Relaxed crystal structures

SrNiAg (I4/mmm), relaxed in r2SCAN:
{"group": "I4/mmm", "cell": {"a": 4.442, "c": 14.114}, "sites": [["Sr", "4e", 0, 0, 0.1512], ["Ni", "4c", 0, 0.5, 0], ["Ag", "4e", 0, 0, 0.4005]]}

SrNiAg (Pnma), relaxed in r2SCAN:
{"group": "Pnma", "cell": {"a": 7.581, "b": 4.49, "c": 7.716}, "sites": [["Sr", "4c", 0.0081, 0.25, 0.7006], ["Ag", "4c", 0.1854, 0.25, 0.0842], ["Ni", "4c", 0.3017, 0.25, 0.4097]]}

SrNiAg (Cmcm), relaxed in r2SCAN:
{"group": "Cmcm", "cell": {"a": 4.21, "b": 16.407, "c": 3.979}, "sites": [["Sr", "4c", 0, 0.3959, 0.25], ["Ag", "4c", 0, 0.2013, 0.25], ["Ni", "4c", 0, 0.033, 0.25]]}

SrNiAg (P21/m), relaxed in r2SCAN:
{"group": "P2_1/m", "cell": {"a": 4.322, "b": 4.86, "c": 34.371, "beta": 92.56}, "sites": [["Ni", "2e", 0.0085, 0.25, 0.0028], ["Ni", "2b", 0.5, 0, 0], ["Ni", "2e", 0.3317, 0.75, 0.0563], ["Ni", "4f", 0.8401, -0.006, 0.056], ["Sr", "2e", 0.3606, 0.25, 0.1056], ["Ag", "2e", 0.8686, 0.75, 0.1248], ["Ag", "2e", 0.8866, 0.25, 0.1778], ["Sr", "2e", 0.3936, 0.75, 0.2002], ["Sr", "2e", 0.9211, 0.25, 0.2773], ["Ag", "2e", 0.4303, 0.75, 0.3024], ["Ag", "2e", 0.4467, 0.25, 0.3499], ["Sr", "2e", 0.9553, 0.75, 0.3747], ["Sr", "2e", 0.4828, 0.25, 0.4513], ["Ag", "2e", 0.9917, 0.75, 0.4763]]}

SrNiAg (P21/m), relaxed in r2SCAN:
{"group": "P2_1/m", "cell": {"a": 4.285, "b": 4.829, "c": 42.802, "beta": 91.95}, "sites": [["Sr", "2e", 0.0135, 0.25, 0.5393], ["Sr", "2e", 0.1096, 0.25, 0.8222], ["Sr", "2e", 0.3673, 0.25, 0.1097], ["Sr", "2e", 0.4653, 0.25, 0.3985], ["Sr", "2e", 0.5615, 0.25, 0.6802], ["Sr", "2e", 0.9175, 0.25, 0.2578], ["Ni", "2a", 0, 0, 0], ["Ni", "2e", 0.1877, 0.25, 0.0453], ["Ni", "2e", 0.5031, 0.25, 0.9994], ["Ni", "2e", 0.8094, 0.25, 0.9518], ["Ni", "4f", 0.3111, 0.5021, 0.9526], ["Ag", "2e", 0.0415, 0.25, 0.6215], ["Ag", "2e", 0.1386, 0.25, 0.9002], ["Ag", "2e", 0.3979, 0.25, 0.1998], ["Ag", "2e", 0.4934, 0.25, 0.4807], ["Ag", "2e", 0.5892, 0.25, 0.7625], ["Ag", "2e", 0.9454, 0.25, 0.3398]]}

SrNiAg (P21/m), relaxed in r2SCAN:
{"group": "P2_1/m", "cell": {"a": 4.274, "b": 4.846, "c": 41.957, "beta": 90.08}, "sites": [["Ni", "2a", 0, 0, 0], ["Ni", "2e", 0.4912, 0.25, -0.0013], ["Ni", "2e", -0.1764, 0.25, 0.0444], ["Ni", "2e", -0.1718, 0.75, 0.0503], ["Ni", "4f", 0.325, 0.0014, 0.0489], ["Sr", "2e", 0.7454, 0.25, 0.1068], ["Ag", "2e", 0.2433, 0.75, 0.106], ["Ag", "2e", 0.2461, 0.25, 0.1644], ["Sr", "2e", 0.7459, 0.75, 0.1798], ["Sr", "2e", 0.2471, 0.25, 0.2445], ["Ag", "2e", 0.7473, 0.75, 0.2651], ["Ag", "2e", 0.748, 0.25, 0.3046], ["Sr", "2e", 0.2483, 0.75, 0.3248], ["Sr", "2e", 0.7489, 0.25, 0.3881], ["Ag", "2e", 0.2492, 0.75, 0.4086], ["Ag", "2e", 0.2497, 0.25, 0.4479], ["Sr", "2e", 0.7499, 0.75, 0.4684]]}

SrNiAg (P21/m), relaxed in r2SCAN:
{"group": "P2_1/m", "cell": {"a": 4.312, "b": 4.845, "c": 84.68, "beta": 90.89}, "sites": [["Ni", "2e", 0.8397, 0.25, 0.0118], ["Ni", "2e", 0.8378, 0.75, 0.0119], ["Ni", "4f", 0.3396, 0, 0.0119], ["Ni", "2e", 0.5203, 0.25, 0.0357], ["Ni", "2e", 0.5177, 0.75, 0.0359], ["Ni", "4f", 0.0176, -0.0018, 0.0355], ["Ni", "2e", 0.1951, 0.25, 0.0584], ["Ni", "2e", 0.2002, 0.75, 0.0596], ["Ni", "4f", 0.6983, 0.0016, 0.0594], ["Ag", "2e", 0.8706, 0.75, 0.0859], ["Sr", "2e", 0.3764, 0.25, 0.091], ["Sr", "2e", 0.8877, 0.75, 0.1252], ["Ag", "2e", 0.3913, 0.25, 0.1362], ["Ag", "2e", 0.397, 0.75, 0.1552], ["Sr", "2e", 0.9002, 0.25, 0.1654], ["Sr", "2e", 0.4099, 0.75, 0.1967], ["Ag", "2e", 0.9131, 0.25, 0.2068], ["Ag", "2e", 0.919, 0.75, 0.2262], ["Sr", "2e", 0.4221, 0.25, 0.2363], ["Sr", "2e", 0.9316, 0.75, 0.2676], ["Ag", "2e", 0.4346, 0.25, 0.2777], ["Ag", "2e", 0.4405, 0.75, 0.2971], ["Sr", "2e", 0.9435, 0.25, 0.3072], ["Sr", "2e", 0.4528, 0.75, 0.3384], ["Ag", "2e", 0.9557, 0.25, 0.3486], ["Ag", "2e", 0.9616, 0.75, 0.368], ["Sr", "2e", 0.4645, 0.25, 0.3781], ["Sr", "2e", 0.9735, 0.75, 0.4093], ["Ag", "2e", 0.4765, 0.25, 0.4194], ["Ag", "2e", 0.4823, 0.75, 0.4388], ["Sr", "2e", 0.9852, 0.25, 0.4489], ["Sr", "2e", 0.4942, 0.75, 0.4802], ["Ag", "2e", 0.9971, 0.25, 0.4903]]}

SrNiAg (P21/m), relaxed in r2SCAN:
{"group": "P2_1/m", "cell": {"a": 6.946, "b": 4.138, "c": 14.717, "beta": 99.16}, "sites": [["Sr", "2e", 0.1366, 0.25, 0.1639], ["Sr", "2e", 0.2589, 0.25, 0.5258], ["Sr", "2e", 0.3601, 0.25, 0.8237], ["Ni", "2e", 0.0758, 0.25, 0.9758], ["Ni", "2e", 0.4225, 0.25, 0.0189], ["Ni", "2e", 0.7511, 0.25, 0.0027], ["Ag", "2e", 0.4856, 0.25, 0.3368], ["Ag", "2e", 0.8014, 0.25, 0.6526], ["Ag", "2e", 0.9044, 0.25, 0.3372]]}
